Relaxed surfaces of MgIn3ON3 (Pmc21)

Miller indices refer to the conventional cell with roughly a = 7.0 Å, b = 6.0 Å, c = 5.6 Å. A slab's termination, or an adsorbate's site, needn't be the most stable one. Unless it was free, the lattice is the bulk crystal's, which may come from another functional.

A (100) slab (24 In, 8 Mg, 24 N and 8 O atoms), relaxed in r2SCAN+rVV10 with the first 24 atoms held:
64
Lattice="8.2053 0 0 0.6146 8.1822 0 0 0 28.3098" pbc="T T F"
N 5.327 0.181 12.317
N 1.933 0.838 12.317
In 3.006 2.696 12.317
In 7.804 3.341 12.317
N 1.532 4.272 12.317
N 6.343 4.929 12.317
In 7.416 6.787 12.317
In 4.008 7.432 12.317
In 0.726 0.649 14.079
In 5.606 1.37 14.079
In 5.136 4.74 14.079
In 1.811 5.461 14.079
N 7.539 2.265 14.155
N 4.099 2.88 14.155
N 3.743 6.356 14.155
N 8.509 6.971 14.155
O 5.291 0.082 15.809
O 2.035 0.866 15.809
Mg 2.906 2.695 15.809
Mg 7.812 3.441 15.809
O 1.496 4.173 15.809
O 6.445 4.957 15.809
Mg 7.316 6.786 15.809
Mg 4.017 7.532 15.809
N 3.62 5.291 6.657
N 3.754 6.187 7.267
O 5.264 0.033 8.919
O 2.078 0.877 8.92
O 1.477 4.128 8.913
O 6.485 4.976 8.91
Mg 4.037 7.708 9.016
Mg 2.689 2.669 9.076
Mg 7.842 3.651 9.071
Mg 7.103 6.772 9.074
In 0.73 0.642 10.522
In 5.602 1.362 10.516
N 7.53 2.249 10.464
N 4.112 2.888 10.463
In 5.139 4.738 10.526
In 1.818 5.457 10.525
N 3.739 6.345 10.469
N 8.524 6.971 10.464
N 8.549 6.977 17.426
In 0.741 0.662 17.534
In 5.594 1.379 17.517
N 7.538 2.264 17.463
N 4.075 2.886 17.496
In 1.846 5.459 17.508
N 3.767 6.385 17.489
In 5.148 4.745 17.619
In 7.365 6.809 19.202
N 5.3 0.22 19.334
In 7.847 3.42 19.261
N 1.599 4.28 19.312
N 1.842 0.846 19.398
In 3 2.682 19.382
N 6.349 4.954 19.377
In 4.001 7.448 19.37
In 5.33 1.948 20.77
In 2.132 5.816 20.753
In 0.258 0.632 20.913
N 7.36 2.373 21.095
N 8.479 6.806 21.089
In 6.541 5.156 21.759

A (010) slab (12 In, 4 Mg, 12 N and 4 O atoms), relaxed in r2SCAN+rVV10:
32
Lattice="5.5805 0 0 0 6.9849 0 0 0 24.5168" pbc="T T F"
N 3.47 3.492 7.177
O 3.592 0 7.348
Mg 5.49 0 7.461
In 5.508 3.492 7.469
N 0.707 1.675 8.202
In 2.839 1.757 8.211
In 2.839 5.228 8.211
N 0.707 5.31 8.202
In 0.018 1.732 10.264
N 3.472 1.66 10.294
In 0.018 5.253 10.264
N 3.472 5.325 10.294
N 0.718 3.492 11.242
In 2.876 3.492 11.212
O 0.763 0 11.333
Mg 2.81 0 11.278
Mg 0.02 0 13.239
O 3.553 0 13.184
In 0.085 3.492 13.305
N 3.508 3.492 13.275
N 0.682 1.66 14.222
N 0.682 5.325 14.222
In 2.808 1.732 14.253
In 2.808 5.253 14.253
N 3.497 1.675 16.315
In 0.049 1.757 16.305
In 0.049 5.228 16.305
N 3.497 5.31 16.315
In 2.718 3.492 17.047
Mg 2.7 0 17.056
O 0.802 0 17.168
N 0.679 3.492 17.34

A (100) slab (12 In, 4 Mg, 12 N and 4 O atoms), relaxed in r2SCAN+rVV10 with the first 16 atoms held:
32
Lattice="5.5805 0 0 0 6.0154 0 0 0 26.6557" pbc="T T F"
N 0.7 1.987 10.662
In 2.858 1.978 10.662
In 0.068 4.038 10.662
N 3.491 4.029 10.662
In 0.018 0.974 12.425
In 2.809 5.042 12.425
N 3.467 1.051 12.501
N 0.677 4.964 12.501
O 0.749 2.081 14.155
Mg 2.791 2.052 14.155
O 3.539 3.935 14.155
Mg 0.001 3.964 14.155
N 3.467 1.051 15.809
N 0.677 4.964 15.809
In 0.018 0.974 15.885
In 2.809 5.042 15.885
O 0.768 2.13 7.268
O 3.559 3.886 7.268
Mg 2.661 2.213 7.412
Mg 5.451 3.802 7.412
N 3.473 1.037 8.811
N 0.683 4.979 8.811
In 0.023 0.975 8.868
In 2.813 5.041 8.868
N 0.713 1.987 17.653
In 2.865 1.989 17.673
In 0.075 4.027 17.673
N 3.503 4.028 17.653
In 5.523 0.86 19.303
In 2.733 5.155 19.303
N 3.478 1.076 19.514
N 0.688 4.94 19.514

A (110) slab (18 In, 6 Mg, 18 N and 6 O atoms), relaxed in r2SCAN+rVV10:
48
Lattice="5.5805 0 0 0 9.2181 0 0 0 27.4488" pbc="T T F"
N 0.696 3.301 7.134
In 2.74 3.149 7.418
N 3.487 1.198 7.598
In 5.535 1.464 7.796
O 0.798 6.584 8.635
In 0.049 4.651 8.659
N 3.49 4.692 8.685
Mg 2.692 6.531 8.687
In 2.819 0.629 9.543
N 0.688 0.534 9.567
Mg 0.015 7.843 9.894
O 3.554 7.827 9.886
N 0.704 3.917 10.63
In 2.865 3.906 10.641
In 0.031 1.935 11.065
N 3.473 1.911 11.147
N 0.685 7.294 11.772
In 2.814 7.28 11.886
In 0.085 5.271 12.173
N 3.502 5.267 12.17
Mg 2.801 1.333 12.997
O 0.759 1.354 13.031
In 0.028 8.545 13.352
N 3.477 8.654 13.361
N 0.687 4.489 14.088
In 2.818 4.599 14.096
O 3.549 2.571 14.418
Mg 0.011 2.592 14.452
N 0.712 7.876 15.279
In 2.875 7.872 15.276
In 0.024 5.864 15.563
N 3.475 5.849 15.677
N 0.682 2.015 16.302
In 2.821 1.991 16.384
In 0.074 0.019 16.808
N 3.494 0.008 16.818
O 0.763 5.317 17.563
Mg 2.806 5.301 17.554
In 0.029 3.296 17.906
N 3.478 3.391 17.882
O 3.588 6.559 18.813
Mg 5.482 6.612 18.762
N 0.7 8.452 18.764
In 2.839 8.493 18.789
In 2.745 2.462 19.653
N 0.697 2.727 19.851
In 5.53 0.776 20.031
N 3.486 0.625 20.315

A (210) slab (24 In, 8 Mg, 24 N and 8 O atoms), relaxed in r2SCAN+rVV10:
64
Lattice="5.5805 0 0 0 13.9114 0 0 0 24.616" pbc="T T F"
N 0.676 1.789 7.156
N 0.68 12.182 7.192
N 0.648 8.577 7.328
In 2.706 1.813 7.451
O 0.797 5.303 7.512
In 2.703 12.169 7.487
Mg 2.675 5.286 7.607
In 2.641 8.705 7.601
In 0.049 10.415 8.109
In 0.089 0.034 8.186
In 0.051 3.503 8.204
N 3.505 3.586 8.238
N 3.523 0.032 8.278
Mg 0.016 6.909 8.254
O 3.558 6.898 8.282
N 3.521 10.439 8.365
N 0.693 6.962 10.232
In 2.865 3.449 10.328
N 0.716 3.452 10.296
O 0.776 10.521 10.303
Mg 2.801 10.494 10.344
N 0.689 13.833 10.304
In 2.811 0.025 10.356
In 2.814 6.979 10.399
In 0.044 8.722 11.22
N 3.49 8.801 11.233
Mg 0.028 12.138 11.234
In 0.045 1.691 11.281
In 0.093 5.22 11.314
N 3.515 5.209 11.343
O 3.562 12.117 11.253
N 3.492 1.724 11.426
N 0.702 12.188 13.19
N 0.724 8.702 13.273
In 2.883 8.692 13.303
In 2.835 12.22 13.335
O 0.771 1.794 13.363
Mg 2.818 1.773 13.382
N 0.7 5.111 13.383
In 2.835 5.189 13.396
In 0.023 6.932 14.217
N 3.479 0.079 14.312
Mg 0.011 3.417 14.272
O 3.567 3.39 14.313
In 0.075 10.463 14.288
N 3.506 10.459 14.32
In 0.021 13.886 14.26
N 3.483 6.949 14.384
N 0.731 3.472 16.251
O 0.768 7.014 16.334
N 0.733 13.879 16.338
Mg 2.806 7.002 16.362
N 0.715 10.326 16.378
In 2.842 10.409 16.412
In 2.879 13.877 16.43
In 2.84 3.497 16.507
In 5.431 5.206 17.015
Mg 5.465 8.626 17.009
In 5.493 1.742 17.129
O 3.587 8.608 17.104
In 5.496 12.098 17.165
N 3.438 5.335 17.288
N 3.47 1.729 17.424
N 3.467 12.122 17.46

A (100) slab (24 In, 8 Mg, 24 N and 8 O atoms), relaxed in r2SCAN+rVV10:
64
Lattice="5.5805 0 0 0 12.0308 0 0 0 28.3098" pbc="T T F"
O 0.779 8.162 7.27
O 3.57 9.885 7.27
Mg 2.67 8.217 7.396
Mg 5.461 9.829 7.396
N 3.469 1.115 8.833
N 0.679 4.901 8.833
In 0.041 6.909 8.79
N 3.489 7.002 8.772
N 0.699 11.044 8.772
In 2.831 11.138 8.79
In 5.513 0.946 9.077
In 2.722 5.07 9.077
N 0.707 7.989 10.593
In 2.871 8.009 10.627
In 0.081 10.037 10.627
N 3.497 10.057 10.593
N 0.721 1.994 10.734
In 2.868 1.974 10.679
In 0.078 4.042 10.679
N 3.512 4.021 10.734
In 0.037 6.997 12.369
In 2.827 11.049 12.369
In 0.026 0.962 12.489
N 3.475 1.041 12.537
N 0.685 4.974 12.537
In 2.816 5.054 12.489
N 3.483 7.078 12.458
N 0.693 10.968 12.458
O 0.763 8.098 14.117
Mg 2.805 8.067 14.123
O 3.553 9.948 14.117
Mg 0.015 9.98 14.123
O 0.763 2.082 14.193
Mg 2.805 2.051 14.187
O 3.553 3.933 14.193
Mg 0.015 3.964 14.187
In 0.026 6.977 15.82
N 3.475 7.057 15.772
N 0.685 10.99 15.772
In 2.816 11.069 15.82
In 0.037 0.981 15.941
N 3.483 1.063 15.851
N 0.693 4.953 15.851
In 2.827 5.034 15.941
N 0.721 8.009 17.576
In 2.868 7.989 17.63
N 3.512 10.037 17.576
In 0.078 10.057 17.63
N 0.707 1.974 17.717
In 2.871 1.994 17.682
In 0.081 4.021 17.682
N 3.497 4.042 17.717
In 5.513 6.961 19.233
In 2.722 11.085 19.233
In 0.041 0.893 19.52
N 3.489 0.987 19.537
N 0.699 5.028 19.537
In 2.831 5.122 19.52
N 3.469 7.13 19.476
N 0.679 10.916 19.476
Mg 2.67 2.202 20.914
Mg 5.461 3.814 20.914
O 0.779 2.146 21.04
O 3.57 3.869 21.04
